Relaxed surfaces of Ag2HgSnSe2S2 (C2)

Miller indices refer to the conventional cell with roughly a = 13.5 Å, b = 6.0 Å, c = 6.0 Å, beta = 115.6°. A slab's termination, or an adsorbate's site, needn't be the most stable one. Unless it was free, the lattice is the bulk crystal's, which may come from another functional.

A (100) slab (8 Ag, 4 Hg, 8 S, 8 Se and 4 Sn atoms), relaxed in r2SCAN+rVV10 with the first 10 atoms held:
32
Lattice="5.8101 0 0 0 5.8728 0 0 0 38.4397" pbc="T T F"
Sn 3.008 0.136 16.204
Hg 0.197 3.073 16.204
S 4.32 4.529 17.598
Se 1.52 1.458 17.814
Ag 2.767 3.351 19.175
Ag 5.672 5.777 19.265
Se 4.425 1.796 20.626
S 1.415 4.598 20.842
Hg 3.102 0.182 22.236
Sn 0.103 3.118 22.236
Ag 0.09 0.069 8.416
Se 4.273 1.895 8.555
S 1.635 4.195 8.689
Hg 3.071 0.035 10.083
Sn 0.11 3.033 10.187
S 1.391 1.495 11.553
Se 4.511 4.448 11.79
Ag 2.85 2.81 13.061
Ag 5.757 0.42 13.307
Se 1.579 4.632 14.586
S 4.272 1.666 14.818
S 1.367 1.588 23.622
Se 4.484 4.496 23.853
Ag 2.852 2.835 25.133
Ag 5.755 0.445 25.378
Se 1.606 4.68 26.649
S 4.296 1.76 26.887
Sn 3.015 0.221 28.252
Hg 0.166 3.22 28.357
S 4.54 4.932 29.75
Se 1.368 1.359 29.884
Ag 2.995 3.185 30.024
